Relaxed point defects in TiNbSiCoFe2 (Cmc21)

Each is one defect in a periodic cell, named by the atoms that it adds and removes. Nearby atoms may have rearranged, and its site needn't be the most stable one. Unless it was free, the lattice is the bulk crystal's, which may come from another functional.

One Ti vacancy (Co16Fe32Nb16Si16Ti15, net moment 0.6 μB), relaxed in r2SCAN:
95
Lattice="0 8.2817 7.8608 -9.6036 0 -7.8608 -19.2072 -16.5634 -15.7216" pbc="T T T"
Si -24.003 -16.545 -19.635
Fe -25.184 -13.143 -17.696
Fe -22.84 -13.138 -17.689
Co -26.415 -11.035 -17.687
Co -21.619 -11.026 -17.683
Nb -24.029 -11.06 -16.212
Si -21.641 -12.415 -15.713
Si -24.041 -8.277 -15.712
Si -19.207 -8.333 -15.717
Ti -26.425 -9.651 -15.242
Ti -21.605 -9.678 -15.246
Fe -20.388 -11.702 -13.77
Fe -18.027 -11.702 -13.77
Co -24.014 -9.664 -13.754
Fe -22.782 -7.555 -13.764
Fe -20.435 -7.563 -13.762
Fe -17.98 -7.563 -13.762
Co -19.207 -9.673 -13.743
Fe -25.237 -7.559 -13.741
Nb -21.609 -9.631 -12.286
Nb -16.806 -9.631 -12.286
Nb -24.009 -5.491 -12.289
Nb -19.207 -5.494 -12.282
Si -16.803 -12.404 -11.79
Si -19.207 -8.277 -11.788
Si -14.412 -8.263 -11.775
Ti -19.207 -11.064 -11.31
Ti -14.404 -11.031 -11.304
Ti -21.619 -6.897 -11.271
Ti -16.796 -6.897 -11.271
Fe -20.431 -9.011 -9.828
Fe -17.983 -9.011 -9.828
Fe -15.65 -8.99 -9.813
Fe -13.186 -8.997 -9.821
Co -19.207 -6.896 -9.835
Co -14.424 -6.883 -9.804
Fe -20.382 -4.866 -9.834
Fe -18.032 -4.866 -9.834
Fe -15.574 -4.857 -9.828
Fe -13.231 -4.861 -9.835
Co -16.795 -2.745 -9.822
Nb -14.385 -2.778 -8.351
Nb -12.012 -6.941 -8.35
Nb -16.965 -6.836 -8.286
Nb -19.207 -2.959 -8.298
Si -12.003 -4.162 -7.86
Si -16.773 -4.133 -7.852
Si -14.374 0.005 -7.852
Si -9.604 -0.06 -7.847
Ti -14.42 -5.527 -7.384
Ti -9.604 -5.536 -7.372
Ti -16.809 -1.396 -7.386
Ti -11.99 -1.369 -7.381
Co -16.794 -5.523 -5.893
Co -12 -5.53 -5.892
Co -7.207 -5.53 -5.892
Fe -15.565 -3.413 -5.896
Fe -13.228 -3.419 -5.902
Fe -10.776 -3.423 -5.9
Fe -8.431 -3.423 -5.9
Co -14.4 -1.382 -5.893
Co -9.604 -1.403 -5.882
Fe -15.633 0.727 -5.903
Fe -13.178 0.723 -5.881
Fe -10.832 0.721 -5.903
Fe -8.375 0.721 -5.903
Nb -9.604 2.792 -4.59
Nb -12.007 -1.355 -4.419
Nb -7.2 -1.355 -4.419
Nb -14.405 2.79 -4.428
Si -12.008 -4.123 -3.926
Si -7.199 -4.123 -3.926
Si -9.604 0 -3.924
Ti -9.604 -2.761 -3.405
Ti -4.803 -2.749 -3.443
Ti -11.986 1.397 -3.443
Ti -7.221 1.397 -3.443
Fe -10.834 -0.735 -1.958
Fe -8.374 -0.735 -1.958
Fe -6.021 -0.715 -1.96
Fe -3.557 -0.708 -1.952
Co -9.604 1.382 -1.968
Fe -10.773 3.407 -1.983
Fe -8.434 3.407 -1.983
Co -12 5.529 -1.965
Co -4.783 1.399 -1.944
Nb -7.195 1.341 -0.489
Nb -9.604 5.476 -0.496
Nb -2.242 1.445 -0.425
Si -7.205 4.12 0.001
Ti -4.787 2.755 0.476
Co -2.414 2.759 1.968
Fe -5.979 4.862 1.958
Fe -3.642 4.869 1.965
Si -2.404 4.16 3.932

One Nb vacancy (Co16Fe32Nb15Si16Ti16, net moment 0.5 μB), relaxed in r2SCAN:
95
Lattice="0 8.2817 7.8608 -9.6036 0 -7.8608 -19.2072 -16.5634 -15.7216" pbc="T T T"
Si -24.024 -16.539 -19.649
Fe -25.18 -13.143 -17.694
Fe -22.834 -13.145 -17.683
Co -26.404 -11.029 -17.68
Co -21.604 -11.033 -17.676
Nb -24.006 -11.069 -16.212
Si -21.607 -12.435 -15.709
Si -24.008 -8.296 -15.721
Si -19.207 -8.301 -15.718
Ti -26.405 -9.677 -15.237
Ti -21.608 -9.66 -15.236
Ti -19.207 -13.792 -15.042
Co -19.207 -9.673 -13.762
Fe -25.234 -7.559 -13.766
Fe -22.779 -7.558 -13.76
Fe -20.435 -7.561 -13.756
Fe -17.98 -7.561 -13.756
Co -16.798 -13.811 -13.742
Fe -20.386 -11.704 -13.742
Fe -18.028 -11.704 -13.742
Co -24.01 -9.668 -13.749
Nb -21.596 -9.644 -12.276
Nb -16.819 -9.644 -12.276
Nb -24.024 -5.492 -12.277
Nb -19.207 -5.498 -12.285
Si -16.786 -12.391 -11.787
Si -19.207 -8.297 -11.787
Ti -19.207 -11.221 -11.365
Ti -14.4 -11.03 -11.303
Ti -21.615 -6.902 -11.305
Ti -16.799 -6.902 -11.305
Fe -20.435 -9.014 -9.837
Fe -17.979 -9.014 -9.837
Fe -15.631 -8.996 -9.833
Fe -13.166 -8.992 -9.842
Co -19.207 -6.899 -9.825
Co -14.397 -6.887 -9.832
Fe -20.376 -4.873 -9.821
Fe -18.038 -4.873 -9.821
Fe -15.58 -4.863 -9.822
Fe -13.234 -4.861 -9.834
Co -16.81 -2.751 -9.815
Co -12.01 -2.747 -9.819
Nb -16.822 -6.923 -8.351
Nb -12.01 -6.928 -8.385
Nb -19.207 -2.809 -8.35
Nb -14.408 -2.787 -8.351
Si -14.407 -0.014 -7.861
Si -9.604 -0.016 -7.857
Si -16.808 -4.154 -7.849
Si -12.011 -4.155 -7.85
Ti -14.402 -5.53 -7.374
Ti -9.604 -5.525 -7.379
Ti -16.807 -1.379 -7.375
Ti -12.009 -1.395 -7.376
Co -12.002 -5.532 -5.885
Co -7.205 -5.532 -5.885
Fe -15.564 -3.415 -5.902
Fe -13.23 -3.421 -5.892
Fe -10.777 -3.426 -5.894
Fe -8.431 -3.426 -5.894
Co -14.404 -1.386 -5.888
Co -9.604 -1.41 -5.906
Fe -15.635 0.724 -5.899
Fe -13.18 0.723 -5.905
Fe -10.833 0.717 -5.897
Fe -8.374 0.717 -5.897
Nb -11.998 -1.334 -4.414
Nb -7.21 -1.334 -4.414
Nb -14.391 2.79 -4.416
Si -12.007 -4.123 -3.917
Si -7.2 -4.123 -3.917
Si -14.391 0.024 -3.927
Si -9.604 -0.02 -3.939
Ti -11.843 1.484 -3.509
Ti -7.364 1.484 -3.509
Ti -9.604 -2.766 -3.444
Ti -4.807 -2.749 -3.442
Fe -10.828 -0.725 -1.973
Fe -8.379 -0.725 -1.973
Fe -6.041 -0.711 -1.981
Fe -3.576 -0.714 -1.972
Co -9.604 1.393 -1.956
Co -4.811 1.395 -1.971
Fe -10.776 3.418 -1.961
Fe -8.431 3.418 -1.961
Nb -7.197 1.354 -0.524
Nb -2.385 1.359 -0.491
Nb -9.604 5.489 -0.525
Si -7.196 4.126 0.011
Ti -4.805 2.752 0.487
Co -2.409 2.753 1.979
Fe -5.978 4.861 1.968
Fe -3.643 4.866 1.958
Si -2.421 4.173 3.934

One Fe vacancy (Co16Fe31Nb16Si16Ti16, net moment 3.1 μB), relaxed in r2SCAN:
95
Lattice="0 8.2817 7.8608 -9.6036 0 -7.8608 -19.2072 -16.5634 -15.7216" pbc="T T T"
Si -24.008 -16.549 -19.646
Fe -25.189 -13.139 -17.708
Fe -22.838 -13.145 -17.686
Co -26.413 -11.036 -17.681
Co -21.602 -11.037 -17.676
Nb -24.014 -11.075 -16.219
Si -21.597 -12.432 -15.702
Si -24.015 -8.297 -15.717
Si -19.208 -8.311 -15.702
Ti -19.222 -13.837 -15.229
Ti -26.414 -9.666 -15.234
Ti -21.621 -9.67 -15.226
Fe -20.278 -11.711 -13.76
Co -24.006 -9.671 -13.752
Co -19.155 -9.716 -13.751
Fe -25.241 -7.552 -13.76
Fe -22.781 -7.56 -13.761
Fe -20.435 -7.56 -13.759
Fe -17.982 -7.557 -13.762
Co -16.803 -13.799 -13.745
Nb -21.605 -9.632 -12.296
Nb -16.81 -9.615 -12.301
Nb -24.021 -5.489 -12.281
Nb -19.201 -5.496 -12.282
Si -16.853 -12.385 -11.833
Si -19.207 -8.28 -11.796
Si -14.405 -8.267 -11.789
Ti -19.206 -11.026 -11.333
Ti -14.414 -11.037 -11.309
Ti -21.608 -6.9 -11.31
Ti -16.803 -6.901 -11.303
Fe -20.437 -9.007 -9.836
Fe -17.976 -9.004 -9.83
Fe -15.635 -9.005 -9.836
Fe -13.177 -9.005 -9.831
Co -19.207 -6.896 -9.824
Co -14.408 -6.89 -9.824
Fe -20.382 -4.869 -9.825
Fe -18.037 -4.863 -9.825
Fe -15.587 -4.858 -9.807
Fe -13.235 -4.864 -9.833
Co -16.812 -2.754 -9.821
Co -12.004 -2.755 -9.822
Nb -16.812 -6.923 -8.352
Nb -12.008 -6.937 -8.355
Nb -19.219 -2.781 -8.309
Nb -14.421 -2.79 -8.349
Si -12.01 -4.157 -7.855
Si -14.406 -0.017 -7.853
Si -9.604 -0.021 -7.856
Si -16.855 -4.137 -7.805
Ti -14.415 -5.527 -7.373
Ti -9.604 -5.528 -7.372
Ti -16.807 -1.361 -7.364
Ti -12.007 -1.389 -7.373
Co -12.011 -5.527 -5.889
Co -7.201 -5.528 -5.89
Fe -15.607 -3.412 -5.895
Fe -13.236 -3.42 -5.895
Fe -10.772 -3.421 -5.899
Fe -8.431 -3.416 -5.896
Co -14.408 -1.39 -5.893
Co -9.602 -1.39 -5.89
Fe -15.634 0.727 -5.9
Fe -13.177 0.726 -5.901
Fe -10.834 0.714 -5.9
Fe -8.375 0.725 -5.901
Nb -12.003 -1.353 -4.422
Nb -7.203 -1.348 -4.425
Nb -14.397 2.79 -4.42
Nb -9.607 2.775 -4.435
Si -12.003 -4.126 -3.921
Si -7.197 -4.131 -3.921
Si -9.602 0.013 -3.925
Ti -7.2 1.396 -3.45
Ti -9.598 -2.757 -3.413
Ti -4.797 -2.756 -3.439
Ti -11.995 1.386 -3.447
Fe -10.828 -0.725 -1.96
Fe -8.371 -0.718 -1.967
Fe -6.031 -0.722 -1.966
Fe -3.574 -0.724 -1.968
Co -9.603 1.388 -1.96
Co -4.805 1.391 -1.96
Fe -10.777 3.414 -1.968
Fe -8.433 3.419 -1.972
Nb -2.403 1.347 -0.499
Nb -7.205 1.357 -0.499
Nb -9.606 5.491 -0.509
Si -7.202 4.121 0.006
Ti -4.801 2.755 0.487
Co -2.39 2.759 1.969
Fe -5.975 4.867 1.964
Fe -3.632 4.859 1.963
Si -2.383 4.165 3.926

One Co vacancy (Co15Fe32Nb16Si16Ti16, net moment 2.8 μB), relaxed in r2SCAN:
95
Lattice="0 8.2817 7.8608 -9.6036 0 -7.8608 -19.2072 -16.5634 -15.7216" pbc="T T T"
Si -24.011 -16.546 -19.648
Fe -25.182 -13.144 -17.693
Fe -22.835 -13.141 -17.688
Co -26.408 -11.034 -17.682
Co -21.614 -11.032 -17.682
Nb -24.014 -11.074 -16.22
Si -21.595 -12.431 -15.702
Si -24.017 -8.294 -15.715
Si -19.207 -8.319 -15.688
Ti -19.207 -13.797 -15.216
Ti -26.417 -9.672 -15.235
Ti -21.647 -9.668 -15.236
Co -16.802 -13.811 -13.752
Fe -20.367 -11.599 -13.756
Fe -18.047 -11.599 -13.756
Co -24.017 -9.668 -13.752
Fe -25.239 -7.559 -13.758
Fe -22.782 -7.555 -13.763
Fe -20.425 -7.619 -13.753
Fe -17.99 -7.619 -13.753
Nb -21.626 -9.639 -12.292
Nb -16.788 -9.639 -12.292
Nb -24.011 -5.49 -12.284
Nb -19.207 -5.513 -12.285
Si -16.819 -12.406 -11.794
Si -19.207 -8.299 -11.808
Si -14.403 -8.264 -11.787
Ti -19.207 -11.045 -11.314
Ti -14.41 -11.029 -11.31
Ti -21.607 -6.899 -11.306
Ti -16.807 -6.899 -11.306
Fe -20.437 -9.006 -9.828
Fe -17.977 -9.006 -9.828
Fe -15.634 -9.001 -9.829
Fe -13.178 -9.001 -9.83
Co -19.207 -6.899 -9.836
Co -14.408 -6.892 -9.821
Fe -20.379 -4.862 -9.824
Fe -18.035 -4.862 -9.824
Fe -15.58 -4.859 -9.828
Fe -13.232 -4.863 -9.832
Co -16.8 -2.751 -9.821
Co -12.007 -2.752 -9.821
Nb -16.819 -6.927 -8.354
Nb -12.007 -6.936 -8.352
Nb -14.4 -2.792 -8.359
Nb -19.207 -2.791 -8.33
Si -12.003 -4.165 -7.853
Si -14.397 -0.012 -7.854
Si -9.604 -0.014 -7.854
Si -16.819 -4.15 -7.841
Ti -14.41 -5.524 -7.373
Ti -9.604 -5.544 -7.367
Ti -16.767 -1.387 -7.375
Ti -11.998 -1.39 -7.374
Co -12.001 -5.539 -5.889
Co -7.206 -5.539 -5.889
Fe -15.581 -3.417 -5.899
Fe -13.236 -3.42 -5.901
Fe -10.775 -3.423 -5.898
Fe -8.432 -3.423 -5.898
Co -14.398 -1.386 -5.892
Co -9.604 -1.393 -5.889
Fe -15.632 0.726 -5.902
Fe -13.175 0.723 -5.898
Fe -10.832 0.725 -5.898
Fe -8.375 0.725 -5.898
Nb -12 -1.353 -4.423
Nb -7.207 -1.353 -4.423
Nb -14.403 2.792 -4.423
Nb -9.604 2.803 -4.437
Si -12.003 -4.129 -3.925
Si -7.204 -4.129 -3.925
Si -9.604 0.019 -3.925
Ti -9.604 -2.765 -3.416
Ti -4.797 -2.747 -3.449
Ti -12 1.389 -3.445
Ti -7.207 1.389 -3.445
Fe -10.834 -0.724 -1.968
Fe -8.373 -0.724 -1.968
Fe -6.029 -0.72 -1.969
Fe -3.573 -0.72 -1.968
Co -4.799 1.39 -1.961
Fe -10.775 3.414 -1.97
Fe -8.432 3.414 -1.97
Co -9.604 1.38 -1.948
Nb -7.2 1.346 -0.491
Nb -2.388 1.354 -0.493
Nb -9.604 5.482 -0.51
Si -7.204 4.116 0.008
Ti -4.797 2.758 0.487
Co -2.405 2.752 1.97
Fe -5.972 4.862 1.96
Fe -3.626 4.864 1.962
Si -2.388 4.157 3.927

One Si vacancy (Co16Fe32Nb16Si15Ti16, net moment 0.3 μB), relaxed in r2SCAN:
95
Lattice="0 8.2817 7.8608 -9.6036 0 -7.8608 -19.2072 -16.5634 -15.7216" pbc="T T T"
Si -24.01 -16.547 -19.644
Fe -25.183 -13.142 -17.694
Fe -22.835 -13.145 -17.691
Co -26.418 -11.023 -17.678
Co -21.607 -11.031 -17.684
Nb -24.005 -11.074 -16.218
Si -21.607 -12.436 -15.717
Si -24.009 -8.294 -15.716
Si -19.207 -8.291 -15.714
Ti -19.207 -13.777 -15.246
Ti -26.381 -9.689 -15.227
Ti -21.601 -9.663 -15.226
Co -16.815 -13.818 -13.755
Fe -20.379 -11.697 -13.759
Fe -18.035 -11.697 -13.759
Fe -25.246 -7.564 -13.759
Fe -22.78 -7.56 -13.758
Co -24.003 -9.669 -13.75
Co -19.207 -9.665 -13.745
Fe -20.433 -7.559 -13.749
Fe -17.982 -7.559 -13.749
Nb -21.612 -9.638 -12.268
Nb -16.802 -9.638 -12.268
Nb -24.007 -5.488 -12.292
Nb -19.207 -5.486 -12.281
Si -16.808 -12.406 -11.785
Si -19.207 -8.276 -11.755
Si -14.405 -8.265 -11.783
Ti -19.207 -11.041 -11.287
Ti -14.398 -11.037 -11.305
Ti -21.614 -6.894 -11.292
Ti -16.8 -6.894 -11.292
Fe -15.647 -9 -9.826
Fe -13.176 -9.002 -9.83
Co -19.207 -6.905 -9.775
Co -14.406 -6.892 -9.82
Fe -20.377 -4.867 -9.828
Fe -18.038 -4.867 -9.828
Fe -15.58 -4.864 -9.83
Fe -13.232 -4.86 -9.833
Co -16.807 -2.749 -9.823
Co -11.996 -2.742 -9.817
Fe -20.409 -8.978 -9.739
Fe -18.005 -8.978 -9.739
Nb -16.836 -6.94 -8.352
Nb -11.999 -6.93 -8.358
Nb -19.207 -2.78 -8.359
Nb -14.41 -2.793 -8.357
Si -16.808 -4.155 -7.856
Si -12.008 -4.161 -7.856
Si -14.405 -0.012 -7.855
Ti -14.418 -5.535 -7.384
Ti -9.604 -5.512 -7.372
Ti -16.813 -1.381 -7.366
Ti -12.033 -1.407 -7.366
Fe -10.809 0.695 -5.988
Fe -8.399 0.695 -5.988
Co -12.006 -5.532 -5.893
Co -7.201 -5.532 -5.893
Fe -15.582 -3.419 -5.901
Fe -13.236 -3.424 -5.899
Fe -10.777 -3.414 -5.898
Fe -8.431 -3.414 -5.898
Co -14.412 -1.388 -5.889
Co -9.604 -1.379 -5.94
Fe -15.634 0.722 -5.897
Fe -13.168 0.718 -5.898
Nb -11.999 -1.349 -4.432
Nb -7.208 -1.349 -4.432
Nb -14.408 2.793 -4.431
Nb -9.604 2.789 -4.444
Si -12.002 -4.126 -3.923
Si -7.205 -4.126 -3.923
Si -9.604 0.029 -3.949
Ti -12.005 1.393 -3.457
Ti -7.202 1.393 -3.457
Ti -9.604 -2.756 -3.443
Ti -4.809 -2.755 -3.444
Fe -10.83 -0.72 -1.976
Fe -8.377 -0.72 -1.976
Fe -6.032 -0.721 -1.969
Fe -3.56 -0.718 -1.965
Co -9.604 1.391 -1.964
Co -4.802 1.389 -1.96
Fe -10.774 3.425 -1.97
Fe -8.433 3.425 -1.97
Nb -2.372 1.341 -0.491
Nb -7.209 1.352 -0.497
Nb -9.604 5.521 -0.477
Si -7.199 4.121 0.005
Ti -4.789 2.747 0.477
Co -2.393 2.745 1.967
Fe -5.971 4.858 1.962
Fe -3.625 4.862 1.959
Si -2.399 4.157 3.936
